Relaxed structures from a DFT study of these cases:
- the reaction Hf(Me2amd)* + F* + H(Me2amd)(g) → Hf(Me2amd)2* + HF(g) (Me2amd = N,N'-dimethylacetamidinate) at a top Hf atom (originally bonded to 6 F) on HfF4(100)
- the reaction Hf(Me2amd)2* + 2 F* → Hf vacancy + HfF2(Me2amd)2(g) (Me2amd = N,N'-dimethylacetamidinate) at a top Hf atom (originally bonded to 6 F) on HfF4(100)
- the reaction Hf* + 4 F* → Hf vacancy + HfF4(g) at a top Hf atom (originally bonded to 6 F) on HfF4(100)
- the reaction Hf* + 4 F* + 2 H(Me2amd)(g) → Hf vacancy + HfF2(Me2amd)2(g) + 2 HF(g) (Me2amd = N,N'-dimethylacetamidinate) at a top Hf atom (originally bonded to 6 F) on HfF4(100)
- the etch reaction HfF4(s) + 2 H(Me2amd)(g) → HfF2(Me2amd)2(g) + 2 HF(g) (Me2amd = N,N'-dimethylacetamidinate) of bulk HfF4 (C2/c)
- a top Hf atom (originally bonded to 6 F) carrying 1 Me2amd (the surface has 1 F fewer; Me2amd = N,N'-dimethylacetamidinate) on HfF4(100)
- a top Hf atom (originally bonded to 6 F) carrying 2 Me2amd (the surface has 2 F fewer; Me2amd = N,N'-dimethylacetamidinate) on HfF4(100)

They can include metastable forms and reference structures, such as a clean host or a free molecule. Learned potentials proposed many of the starting structures, and made any amorphous part.

A slab (C8F126H18Hf32N4), relaxed in r2SCAN+rVV10 with the first 54 atoms held:
188
Lattice="12.5099 0 0 -3.1301 12.1119 0 0 0 32.5" pbc="T T F"
F 6.862 3.337 6
F -0.847 4.198 6.009
F -0.958 9.393 6
F 3.844 10.254 6.009
F 12.185 1.041 6.611
F 3.534 3.062 6.595
F 4.365 7.097 6.611
F 8.224 9.118 6.595
F 9.27 5.714 6.898
F 1.45 11.769 6.898
F 7.005 0.626 7.086
F -0.815 6.682 7.086
F 9.272 3.13 7.294
F 1.452 9.186 7.294
Hf 7.364 2.529 7.61
Hf 10.753 4.718 7.566
Hf -0.456 8.585 7.61
Hf 2.933 10.774 7.566
F 1.586 2.205 8.095
F 6.276 8.261 8.095
F 4.196 5.037 8.199
F 8.885 11.093 8.199
F 5.468 2.561 8.308
F 10.158 8.617 8.308
F 11.482 2.902 8.389
F 3.661 8.958 8.389
Hf -0.117 1.059 8.47
Hf 3.429 3.119 8.461
Hf 4.573 7.115 8.47
Hf 8.118 9.175 8.461
F 7.421 4.031 8.985
F -0.319 5.206 9.028
F -0.399 10.087 8.985
F 4.371 11.262 9.028
F 1.973 4.347 9.243
F 6.662 10.404 9.243
F 10.512 0.708 9.254
F 3.602 1.217 9.28
F 8.157 1.512 9.276
F 6.129 6.044 9.302
F 2.691 6.764 9.254
F 8.292 7.274 9.28
F 0.337 7.568 9.277
F -1.691 12.1 9.302
F 9.638 5.04 9.384
F 1.818 11.096 9.384
F 0.243 1.979 10.409
F 4.248 3.604 10.396
Hf 7.881 5.522 10.368
Hf 1.084 5.927 10.354
F 4.932 8.034 10.41
F 8.938 9.661 10.396
Hf 0.06 11.578 10.368
Hf 5.774 11.983 10.354
F 7.161 0.31 11.411
F 8.658 3.9 11.435
F 6.282 4.606 11.435
F 2.778 5.406 11.425
F -0.655 6.352 11.44
F -1.527 10.644 11.395
F 7.46 11.453 11.42
F 4.676 0.392 11.49
F 2.288 0.92 11.513
F 9.441 1.516 11.512
F 0.609 4.207 11.455
F 9.347 6.439 11.518
F 6.974 6.974 11.526
F 1.623 7.576 11.502
F 0.855 9.971 11.459
F 5.296 10.254 11.455
F 0.001 0.391 12.328
Hf 0.911 2.283 12.338
F 2.782 3.083 12.343
Hf 4.376 4.424 12.322
Hf 5.606 8.322 12.337
Hf 9.085 10.484 12.298
F 4.689 6.444 12.368
F 7.474 9.134 12.36
F 5.176 2.578 12.749
F 11.427 2.572 12.732
F 3.606 8.621 12.726
F 9.855 8.62 12.722
F 10.35 4.747 13.039
Hf 5.963 0.703 13.102
F 7.558 2.063 13.113
Hf 9.423 2.882 13.108
Hf 10.646 6.766 13.135
F -0.267 8.111 13.092
Hf 1.606 8.915 13.118
F 2.526 10.799 13.092
F 4.026 0.532 13.945
F 8.055 4.236 13.937
F 5.6 9.659 13.933
F -2.107 10.821 13.879
F 4.493 11.823 13.923
F 9.75 0.984 14
F 1.626 1.246 13.991
F 0.91 3.647 13.959
F 3.166 4.844 14.006
F 5.642 4.78 13.978
F 8.749 6.569 14.048
F 1.888 7.002 13.993
F 0.274 10.24 13.986
F 7.881 10.95 13.963
F -0.285 5.804 14.077
F 6.305 7.26 14.066
F 6.105 1.377 15.036
F 10.119 3.221 15.034
F -1.747 7.628 15.048
Hf 6.144 11.334 15.039
Hf 1.462 5.285 15.141
Hf 7.124 5.66 15.117
F 2.337 9.199 15.059
Hf -0.659 11.767 15.061
F 0.675 0.031 16.03
F 7 9.725 16.035
F 6.759 3.812 16.087
F -1.068 10.012 16.135
F 1.123 11.262 16.126
F 8.376 0.755 16.15
F -0.174 4.455 16.239
F 8.845 5.129 16.22
F 0.543 6.872 16.235
F 4.547 10.417 16.175
F 2.878 1.174 16.333
F 2.176 3.685 16.271
F 5.532 6.024 16.426
F 2.897 6.054 16.361
F 7.694 7.214 16.389
F 7.531 12.09 16.378
Hf -0.937 8.116 16.937
Hf 2.63 10.15 16.949
Hf 6.92 1.949 16.958
F 4.939 2.383 17.04
Hf 10.452 4.089 16.978
F 11.357 2.267 17.122
F 9.57 8.734 17.106
F 10.804 6.189 17.228
F 6.242 0.025 17.265
F 8.771 2.892 17.347
F 3.418 8.274 17.31
F 0.881 9.044 17.327
Hf 7.652 8.731 17.74
Hf 12.116 0.386 17.838
Hf 3.041 2.633 17.892
F 5.764 8.222 17.885
F 1.128 1.793 18.021
F 4.081 4.417 17.96
Hf 4.196 6.479 18.127
H 7.087 4.555 18.331
F 7.858 10.624 18.353
F -2.177 11.328 18.525
F 6.879 1.959 18.845
F -1.103 8.159 18.824
F 2.666 10.227 18.846
F 10.594 4.171 18.863
F 3.727 1.268 19.019
N 2.363 5.958 19.244
H 2.344 8.068 19.226
C 6.94 4.913 19.347
N 5.843 5.848 19.341
H 0.757 7.361 19.32
F 8.103 7.935 19.404
F 11.328 0.953 19.47
N 2.183 3.627 19.625
H 7.875 5.388 19.662
C 1.784 7.246 19.651
C 1.783 4.893 19.814
H 6.755 4.04 19.975
N 4.6 7.484 20.118
H -0.04 5.912 20.34
H 0.609 2.394 20.426
C 5.601 6.666 20.371
H 2.235 1.725 20.508
C 1.658 2.641 20.596
H 3.598 9.254 20.572
C 0.61 5.136 20.734
H 1.808 7.378 20.734
H 0.012 4.244 20.867
C 4.259 8.538 21.051
H 5.152 9.079 21.379
H 1.777 3.011 21.615
C 6.377 6.645 21.646
H 7.19 7.373 21.59
H 0.956 5.473 21.716
H 6.819 5.665 21.815
H 3.752 8.154 21.945
H 5.741 6.907 22.489

A slab (C8F126H18Hf32N4), relaxed in r2SCAN+rVV10 with the first 54 atoms held:
188
Lattice="12.5099 0 0 -3.1301 12.1119 0 0 0 32.5" pbc="T T F"
F 6.862 3.337 6
F -0.847 4.198 6.009
F -0.958 9.393 6
F 3.844 10.254 6.009
F 12.185 1.041 6.611
F 3.534 3.062 6.595
F 4.365 7.097 6.611
F 8.224 9.118 6.595
F 9.27 5.714 6.898
F 1.45 11.769 6.898
F 7.005 0.626 7.086
F -0.815 6.682 7.086
F 9.272 3.13 7.294
F 1.452 9.186 7.294
Hf 7.364 2.529 7.61
Hf 10.753 4.718 7.566
Hf -0.456 8.585 7.61
Hf 2.933 10.774 7.566
F 1.586 2.205 8.095
F 6.276 8.261 8.095
F 4.196 5.037 8.199
F 8.885 11.093 8.199
F 5.468 2.561 8.308
F 10.158 8.617 8.308
F 11.482 2.902 8.389
F 3.661 8.958 8.389
Hf -0.117 1.059 8.47
Hf 3.429 3.119 8.461
Hf 4.573 7.115 8.47
Hf 8.118 9.175 8.461
F 7.421 4.031 8.985
F -0.319 5.206 9.028
F -0.399 10.087 8.985
F 4.371 11.262 9.028
F 1.973 4.347 9.243
F 6.662 10.404 9.243
F 10.512 0.708 9.254
F 3.602 1.217 9.28
F 8.157 1.512 9.276
F 6.129 6.044 9.302
F 2.691 6.764 9.254
F 8.292 7.274 9.28
F 0.337 7.568 9.277
F -1.691 12.1 9.302
F 9.638 5.04 9.384
F 1.818 11.096 9.384
F 0.243 1.979 10.409
F 4.248 3.604 10.396
Hf 7.881 5.522 10.368
Hf 1.084 5.927 10.354
F 4.932 8.034 10.41
F 8.938 9.661 10.396
Hf 0.06 11.578 10.368
Hf 5.774 11.983 10.354
F 7.156 0.329 11.401
F 8.67 3.91 11.45
F 6.284 4.599 11.429
F 2.764 5.394 11.439
F -0.671 6.368 11.403
F 5.287 10.26 11.447
F -1.524 10.645 11.419
F 7.456 11.446 11.415
F 4.679 0.396 11.484
F 2.287 0.916 11.518
F 9.431 1.513 11.529
F 0.598 4.205 11.464
F 9.348 6.439 11.518
F 6.975 6.976 11.515
F 1.624 7.572 11.503
F 0.859 9.976 11.461
F -0.009 0.385 12.302
Hf 0.905 2.274 12.338
F 2.778 3.071 12.35
Hf 4.375 4.421 12.326
F 4.68 6.44 12.346
Hf 5.607 8.325 12.325
Hf 9.083 10.483 12.303
F 7.476 9.136 12.355
F 3.612 8.625 12.709
F 9.859 8.631 12.741
F 5.169 2.572 12.761
F 11.421 2.574 12.757
Hf 5.972 0.703 13.098
F 7.546 2.082 13.132
Hf 9.411 2.889 13.128
F 10.35 4.751 13.094
Hf 10.655 6.77 13.116
F -0.267 8.134 13.079
Hf 1.621 8.912 13.12
F 2.537 10.804 13.082
F 4.026 0.518 13.917
F -0.189 5.803 13.913
F 5.602 9.663 13.919
F -2.129 10.835 13.941
F 7.878 10.976 13.949
F 4.525 11.837 13.874
F 9.762 0.998 14.018
F 1.564 1.181 13.994
F 0.921 3.594 13.976
F 8.049 4.26 13.951
F 3.151 4.818 14.031
F 5.643 4.78 13.956
F 8.747 6.589 14.033
F 1.914 7.03 14
F 6.291 7.27 14.02
F 0.283 10.243 13.987
F -1.711 7.521 15.046
Hf 6.133 11.327 15.032
F 6.109 1.324 15.065
F 10.009 3.22 15.09
Hf 1.425 5.281 15.112
Hf 7.114 5.708 15.108
F 2.346 9.241 15.051
Hf -0.61 11.749 15.051
F -0.381 4.489 16.049
F 7.048 9.763 16.002
F 2.883 1.334 16.106
F 6.75 3.788 16.111
F -1.041 9.975 16.14
F 4.537 10.467 16.108
F 8.403 0.779 16.152
F 0.465 6.802 16.209
F 1.131 11.298 16.184
F 8.776 5.209 16.295
F 5.48 6.003 16.29
F 2.826 6.137 16.303
F 7.588 7.314 16.323
F -2.268 12.092 16.309
F 10.67 0.019 16.39
F 1.897 3.714 16.411
Hf 6.947 1.945 16.985
Hf 10.376 4.168 16.989
Hf -0.953 8.098 16.962
Hf 2.663 10.117 16.988
F 4.952 2.233 17.117
F 11.324 2.3 17.09
F 9.567 8.576 17.09
F 3.641 8.332 17.229
F 0.947 8.958 17.246
F 6.328 0.002 17.389
F 8.774 2.909 17.406
F 10.777 6.194 17.359
F 3.981 4.382 17.465
Hf 12.05 0.549 17.768
Hf 3.079 2.576 17.817
Hf 7.588 8.826 17.815
Hf 4.179 6.39 18.024
F 8.833 10.684 18.137
F 1.1 1.841 18.165
H 0.929 5.015 18.238
F 5.962 7.589 18.164
F 6.361 10.156 18.477
F 3.405 0.879 18.676
F -0.971 8.279 18.85
F 6.835 2.18 18.868
F 10.684 4.099 18.857
F 2.57 10.126 18.879
C 1.063 5.619 19.135
N 2.331 6.303 19.073
H 0.215 6.304 19.21
F 8.278 8.115 19.44
F 11.436 0.825 19.527
N 5.082 5.01 19.607
H 6.727 6.315 19.659
N 3.338 3.414 19.769
N 3.925 7.568 19.882
H 7.131 4.643 20.029
H 1.007 4.938 19.991
C 2.668 7.219 20.011
C 4.503 3.982 20.204
C 6.376 5.425 20.162
H 4.469 9.572 20.233
H 1.534 2.583 20.434
H 0.844 8.183 20.469
H 5.668 8.359 20.672
C 4.6 8.576 20.661
C 2.562 2.68 20.786
H 2.942 1.672 20.969
C 1.69 7.743 21.002
H 6.211 3.2 21.202
H 6.311 5.66 21.227
C 5.162 3.388 21.421
H 1.295 6.928 21.614
H 2.131 8.5 21.643
H 4.708 2.449 21.713
H 2.528 3.232 21.727
H 4.249 8.589 21.696
H 5.125 4.077 22.269

A slab (C8F126H18Hf32N4), relaxed in r2SCAN+rVV10 with the first 54 atoms held:
188
Lattice="12.5099 0 0 -3.1301 12.1119 0 0 0 32.5" pbc="T T F"
F 6.862 3.337 6
F -0.847 4.198 6.009
F -0.958 9.393 6
F 3.844 10.254 6.009
F 12.185 1.041 6.611
F 3.534 3.062 6.595
F 4.365 7.097 6.611
F 8.224 9.118 6.595
F 9.27 5.714 6.898
F 1.45 11.769 6.898
F 7.005 0.626 7.086
F -0.815 6.682 7.086
F 9.272 3.13 7.294
F 1.452 9.186 7.294
Hf 7.364 2.529 7.61
Hf 10.753 4.718 7.566
Hf -0.456 8.585 7.61
Hf 2.933 10.774 7.566
F 1.586 2.205 8.095
F 6.276 8.261 8.095
F 4.196 5.037 8.199
F 8.885 11.093 8.199
F 5.468 2.561 8.308
F 10.158 8.617 8.308
F 11.482 2.902 8.389
F 3.661 8.958 8.389
Hf -0.117 1.059 8.47
Hf 3.429 3.119 8.461
Hf 4.573 7.115 8.47
Hf 8.118 9.175 8.461
F 7.421 4.031 8.985
F -0.319 5.206 9.028
F -0.399 10.087 8.985
F 4.371 11.262 9.028
F 1.973 4.347 9.243
F 6.662 10.404 9.243
F 10.512 0.708 9.254
F 3.602 1.217 9.28
F 8.157 1.512 9.276
F 6.129 6.044 9.302
F 2.691 6.764 9.254
F 8.292 7.274 9.28
F 0.337 7.568 9.277
F -1.691 12.1 9.302
F 9.638 5.04 9.384
F 1.818 11.096 9.384
F 0.243 1.979 10.409
F 4.248 3.604 10.396
Hf 7.881 5.522 10.368
Hf 1.084 5.927 10.354
F 4.932 8.034 10.41
F 8.938 9.661 10.396
Hf 0.06 11.578 10.368
Hf 5.774 11.983 10.354
F 7.149 0.311 11.401
F 0.606 4.199 11.442
F 6.279 4.606 11.422
F 2.771 5.398 11.425
F -0.66 6.352 11.418
F -1.529 10.649 11.406
F 7.475 11.461 11.412
F 4.671 0.389 11.498
F 2.29 0.924 11.52
F 9.426 1.509 11.533
F 8.641 3.914 11.478
F 9.353 6.449 11.5
F 6.981 6.982 11.513
F 1.627 7.577 11.499
F 0.848 9.979 11.472
F 5.305 10.262 11.457
F 0.013 0.39 12.347
Hf 0.91 2.284 12.338
Hf 4.381 4.425 12.319
F 4.687 6.442 12.343
Hf 5.61 8.319 12.333
Hf 9.082 10.484 12.3
F 2.784 3.084 12.369
F 7.476 9.143 12.362
F 5.168 2.568 12.748
F 11.419 2.564 12.719
F 3.61 8.636 12.699
F 9.851 8.625 12.727
F 10.337 4.742 13.042
Hf 5.97 0.705 13.104
F 7.549 2.068 13.11
Hf 9.426 2.88 13.14
Hf 10.643 6.762 13.114
F -0.265 8.114 13.067
Hf 1.614 8.911 13.116
F 2.51 10.809 13.103
F 0.888 3.648 13.924
F 5.683 4.751 13.947
F 5.613 9.647 13.941
F -2.1 10.817 13.91
F 4.517 11.824 13.882
F 4.008 0.523 13.954
F 9.753 1.011 14.046
F 1.616 1.239 14.03
F 3.186 4.904 13.994
F -0.256 5.789 13.991
F 8.732 6.522 14.017
F 1.91 7.021 13.993
F 6.293 7.242 14.019
F 0.271 10.2 14.045
F 7.883 10.98 13.962
F 8.085 4.159 14.088
F -1.751 7.592 15.013
F 2.403 9.209 15.032
Hf 6.138 11.322 15.048
F 6.088 1.369 15.058
F 10.218 3.246 15.061
Hf 1.455 5.292 15.113
Hf 7.101 5.678 15.143
Hf -0.647 11.752 15.059
F 2.258 3.619 16.029
F 0.682 0.009 16.104
F 8.323 0.753 16.128
F 0.459 6.873 16.113
F 7.055 9.774 16.056
F 4.549 10.461 16.12
F 1.164 11.27 16.126
F 6.704 3.848 16.223
F -0.161 4.47 16.216
F -1.077 10.057 16.233
F 8.837 5.2 16.298
F 5.399 6.023 16.28
F 7.574 7.303 16.278
F 10.59 0.054 16.436
F 2.848 1.142 16.41
F 2.728 6.09 16.507
Hf -0.961 8.11 16.926
Hf 2.678 10.1 16.944
Hf 6.914 1.953 16.989
Hf 10.458 4.14 16.986
F 9.553 8.529 17.018
F 3.732 8.322 17.088
F 4.917 2.215 17.177
F 11.527 2.319 17.183
F 0.952 8.957 17.187
F 8.825 2.867 17.267
F 10.855 6.182 17.331
F 3.155 12.087 17.397
Hf 12.044 0.46 17.803
Hf 2.934 2.691 17.82
F 4.022 4.414 17.807
Hf 7.63 8.739 17.832
Hf 4.202 6.573 18.094
F 8.829 10.595 18.125
F 6.175 7.296 18.251
F 1.326 1.131 18.375
F 1.467 3.693 18.537
F 6.342 9.976 18.539
H 1.022 11.075 18.521
H 0.671 6.223 18.55
F -1.016 8.401 18.796
F 6.946 2.081 18.876
F 10.539 4.105 18.866
N 2.7 9.891 19.004
F 11.156 0.735 19.444
N 2.556 6.181 19.404
F 8.424 8.109 19.435
C 1.634 10.821 19.399
F 3.605 2.124 19.516
C 1.133 6.355 19.529
N 4.306 8.366 19.753
H 2.002 11.773 19.787
H 0.885 7.356 19.892
N 4.591 5.588 19.986
C 3.54 9.405 19.96
H 0.933 10.356 20.098
H 6.591 5.096 20.209
H 0.679 5.613 20.186
C 3.303 5.535 20.301
H 6.092 7.485 20.429
H 5.49 3.757 20.538
C 5.629 4.836 20.653
C 5.334 8.169 20.785
H 5.833 9.107 21.034
H 2.075 4.023 21.14
H 4.396 10.916 21.195
C 3.601 10.166 21.26
C 2.743 4.816 21.482
H 2.676 10.69 21.473
H 5.688 5.075 21.719
H 4.912 7.741 21.701
H 3.531 4.372 22.083
H 2.156 5.498 22.099
H 3.829 9.515 22.099

A slab (C8F126H18Hf32N4), relaxed in r2SCAN+rVV10 with the first 54 atoms held:
188
Lattice="12.5099 0 0 -3.1301 12.1119 0 0 0 32.5" pbc="T T F"
F 6.862 3.337 6
F -0.847 4.198 6.009
F -0.958 9.393 6
F 3.844 10.254 6.009
F 12.185 1.041 6.611
F 3.534 3.062 6.595
F 4.365 7.097 6.611
F 8.224 9.118 6.595
F 9.27 5.714 6.898
F 1.45 11.769 6.898
F 7.005 0.626 7.086
F -0.815 6.682 7.086
F 9.272 3.13 7.294
F 1.452 9.186 7.294
Hf 7.364 2.529 7.61
Hf 10.753 4.718 7.566
Hf -0.456 8.585 7.61
Hf 2.933 10.774 7.566
F 1.586 2.205 8.095
F 6.276 8.261 8.095
F 4.196 5.037 8.199
F 8.885 11.093 8.199
F 5.468 2.561 8.308
F 10.158 8.617 8.308
F 11.482 2.902 8.389
F 3.661 8.958 8.389
Hf -0.117 1.059 8.47
Hf 3.429 3.119 8.461
Hf 4.573 7.115 8.47
Hf 8.118 9.175 8.461
F 7.421 4.031 8.985
F -0.319 5.206 9.028
F -0.399 10.087 8.985
F 4.371 11.262 9.028
F 1.973 4.347 9.243
F 6.662 10.404 9.243
F 10.512 0.708 9.254
F 3.602 1.217 9.28
F 8.157 1.512 9.276
F 6.129 6.044 9.302
F 2.691 6.764 9.254
F 8.292 7.274 9.28
F 0.337 7.568 9.277
F -1.691 12.1 9.302
F 9.638 5.04 9.384
F 1.818 11.096 9.384
F 0.243 1.979 10.409
F 4.248 3.604 10.396
Hf 7.881 5.522 10.368
Hf 1.084 5.927 10.354
F 4.932 8.034 10.41
F 8.938 9.661 10.396
Hf 0.06 11.578 10.368
Hf 5.774 11.983 10.354
F 7.168 0.319 11.423
F 8.675 3.89 11.425
F 6.291 4.599 11.426
F 2.769 5.397 11.421
F -0.655 6.365 11.428
F -1.532 10.649 11.395
F 7.459 11.452 11.422
F 4.675 0.386 11.5
F 2.287 0.918 11.515
F 9.444 1.507 11.521
F 0.602 4.205 11.456
F 9.356 6.441 11.502
F 6.977 6.975 11.526
F 1.621 7.576 11.514
F 0.851 9.971 11.46
F 5.292 10.257 11.463
F -0.003 0.394 12.331
Hf 0.915 2.279 12.332
F 2.786 3.076 12.343
Hf 4.379 4.422 12.314
F 4.681 6.441 12.335
Hf 5.601 8.325 12.34
Hf 9.078 10.487 12.306
F 7.468 9.137 12.364
F 5.186 2.572 12.742
F 11.433 2.565 12.741
F 3.606 8.621 12.746
F 9.856 8.628 12.717
F 10.363 4.749 13.046
Hf 5.967 0.702 13.117
Hf 9.434 2.87 13.108
Hf 10.647 6.776 13.116
F -0.273 8.132 13.096
Hf 1.601 8.931 13.126
F 2.53 10.802 13.085
F 7.565 2.056 13.152
F 8.075 4.259 13.865
F 5.648 4.772 13.947
F -2.105 10.831 13.877
F 4.018 0.544 13.959
F 9.748 0.97 14.031
F 1.621 1.254 14.001
F 0.906 3.644 13.95
F 3.147 4.859 13.976
F -0.259 5.813 14.014
F 8.744 6.592 13.987
F 1.891 7.032 14.002
F 6.273 7.241 14.038
F 5.605 9.648 13.964
F 0.274 10.267 13.991
F 7.876 10.937 13.989
F 4.49 11.813 13.956
F 10.093 3.212 15.042
F 6.084 1.35 15.062
Hf 1.423 5.3 15.092
Hf 7.176 5.658 15.055
F -1.747 7.577 15.05
F 2.311 9.242 15.079
Hf 6.143 11.316 15.088
Hf -0.671 11.777 15.073
F 0.651 0.025 16.019
F 6.82 3.761 15.992
F 6.976 9.742 16.132
F -1.082 10.004 16.124
F 8.345 0.746 16.203
F 2.186 3.747 16.247
F -0.2 4.443 16.183
F 8.857 5.14 16.194
F 0.542 6.879 16.236
F 4.48 10.432 16.213
F 1.103 11.315 16.156
F 2.939 6.061 16.254
F 7.644 7.253 16.251
F 2.843 1.192 16.381
F 5.558 5.833 16.36
F 7.506 12.085 16.44
Hf 6.89 1.987 16.966
F 4.875 2.433 17.001
Hf 10.446 4.075 16.993
Hf -0.987 8.103 16.977
Hf 2.58 10.194 16.986
F 11.347 2.243 17.133
F 10.814 6.157 17.236
F 9.564 8.707 17.18
F 3.228 8.252 17.316
F 6.193 0.091 17.37
F 8.763 2.902 17.382
F 5.587 8.09 17.395
F 0.835 9.105 17.369
Hf 12.151 0.359 17.84
Hf 4.254 6.542 17.839
Hf 7.542 8.594 17.845
Hf 3.004 2.725 17.885
F 1.111 1.869 17.988
F 4.151 4.491 18.01
F 8.114 10.5 18.317
F -2.022 11.468 18.552
F 6.735 2.291 18.83
F 8.335 7.16 18.82
F 10.684 4.133 18.872
F -0.936 8.037 18.872
F 2.78 10.242 18.878
F 3.664 1.558 19.221
N 2.637 6.236 19.245
N 1.993 3.957 19.438
F 11.285 0.849 19.466
N 5.596 6.583 19.547
H 6.013 4.525 19.558
H 1.605 8.09 19.587
C 1.844 5.255 19.718
H 3.341 8.179 19.662
N 6.339 8.798 19.732
C 2.49 7.539 19.907
H 6.695 10.853 19.948
H 0.185 2.98 20.086
H 1.675 2.058 20.29
C 1.243 3.053 20.344
C 5.727 5.299 20.266
C 5.861 7.695 20.284
H 0.352 6.656 20.375
H -0.118 4.973 20.544
C 6.351 10.018 20.547
C 0.714 5.664 20.631
H 4.794 4.984 20.745
H 5.348 10.257 20.908
H 6.518 5.352 21.013
H 2.485 7.438 20.994
H 1.338 3.385 21.378
H 7.022 9.929 21.407
H 1.032 5.681 21.677
C 5.592 7.671 21.764
H 4.977 8.529 22.037
H 5.081 6.765 22.073
H 6.525 7.762 22.326
